Relaxed point defects in Ta4Ni3Mg5O18 (P3)

Each is one defect in a periodic cell, named by the atoms that it adds and removes. Nearby atoms may have rearranged, and its site needn't be the most stable one. Unless it was free, the lattice is the bulk crystal's, which may come from another functional.

One O vacancy (Mg20Ni12O71Ta16, net moment 8 μB), relaxed in r2SCAN+U:
119
Lattice="-10.2698 0 0 5.1349 -8.8939 0 -15.4047 8.8939 14.0615" pbc="T T T"
Ni -5.121 -5.939 0.206
Ni 0.006 -5.927 0.191
Ni -7.686 -1.488 0.195
Ni -2.565 -1.487 0.19
O -4.141 -7.503 1.247
O 0.965 -7.461 1.189
O -6.933 -5.999 1.196
O -1.809 -5.99 1.192
O -4.276 -4.333 1.191
O 0.861 -4.327 1.189
O -6.73 -3.029 1.193
O -1.593 -3.018 1.193
O -9.48 -1.55 1.219
O -4.378 -1.548 1.191
O -6.848 0.121 1.196
O -1.742 0.12 1.219
Ta -7.696 -4.455 1.999
Ta -2.562 -4.441 1.993
Ta -10.291 -0.028 1.996
Ta -5.124 0.003 1.99
Mg -10.251 -2.975 2.695
Mg -5.143 -2.952 2.695
Mg -12.834 1.486 2.7
Mg -7.693 1.484 2.683
O -8.435 -5.731 3.505
O -3.298 -5.737 3.513
O -6.205 -4.442 3.515
O -1.076 -4.445 3.512
O -8.43 -3.156 3.514
O -3.311 -3.163 3.509
O -11.008 -1.292 3.503
O -5.908 -1.263 3.5
O -3.655 -0.004 3.507
O -10.983 1.285 3.51
O -5.876 1.297 3.51
Ni -7.804 -1.352 4.318
Ni -5.125 -5.921 4.406
Ni 0.019 -5.926 4.407
Ni -2.576 -1.486 4.405
Ta -2.555 -4.45 5.005
Ta -7.681 -4.409 5.012
Ta -10.272 0.002 4.997
Ta -5.148 -0.006 5.001
O -9.397 -4.555 5.844
O -12.072 -2.912 5.845
O -9.303 -1.415 5.815
O -4.193 -1.428 5.842
O -12 -0.121 5.811
O -6.85 -0.096 5.844
O -14.648 1.529 5.842
O -9.468 1.524 5.802
O -11.873 3.023 5.833
O -4.261 -4.561 5.852
O -6.926 -2.934 5.899
O -6.74 3.029 5.854
Mg -10.257 -2.965 6.81
Mg -5.121 -2.969 6.83
Mg -12.833 1.487 6.798
Mg -7.688 1.487 6.821
Mg -12.831 -1.482 7.232
Mg -7.684 -1.484 7.211
Mg -15.391 2.966 7.235
Mg -10.265 2.966 7.231
O -13.774 -3.023 8.224
O -8.644 -3.02 8.219
O -11.015 -1.533 8.209
O -5.881 -1.532 8.224
O -13.686 0.112 8.215
O -8.552 0.108 8.215
O -16.344 1.426 8.224
O -11.205 1.415 8.202
O -13.581 2.913 8.217
O -8.453 2.911 8.219
O -16.255 4.557 8.222
O -11.112 4.551 8.236
Ta -15.393 0.001 9.056
Ta -10.257 -0.003 9.053
Ta -17.962 4.444 9.058
Ta -12.828 4.45 9.056
Ni -12.826 1.481 9.644
Ni -15.395 5.927 9.649
Ni -17.962 1.48 9.652
Ni -20.529 5.928 9.657
O -14.652 -1.288 10.559
O -9.519 -1.29 10.557
O -16.88 0.001 10.559
O -11.745 0.001 10.557
O -14.647 1.284 10.558
O -9.517 1.285 10.558
O -17.222 3.156 10.56
O -12.087 3.155 10.559
O -19.447 4.445 10.562
O -14.312 4.447 10.557
O -17.217 5.73 10.56
O -12.082 5.731 10.56
Mg -12.827 -1.485 11.392
Mg -7.692 -1.485 11.393
Mg -15.394 2.963 11.391
Mg -10.262 2.962 11.396
Ta -15.394 -0.002 12.066
Ta -10.259 -0.003 12.066
Ta -17.965 4.441 12.069
Ta -12.826 4.444 12.066
O -18.821 -0.127 12.885
O -13.683 -0.125 12.883
O -16.144 1.54 12.881
O -11.002 1.534 12.899
O -18.925 3.021 12.892
O -13.791 3.027 12.881
O -21.387 4.313 12.883
O -16.253 4.323 12.88
O -18.711 5.986 12.883
O -13.574 5.988 12.882
O -21.491 7.473 12.882
O -16.354 7.475 12.891
Mg -17.959 1.475 13.864
Mg -12.833 1.485 13.863
Mg -20.534 5.922 13.861
Mg -15.391 5.925 13.861
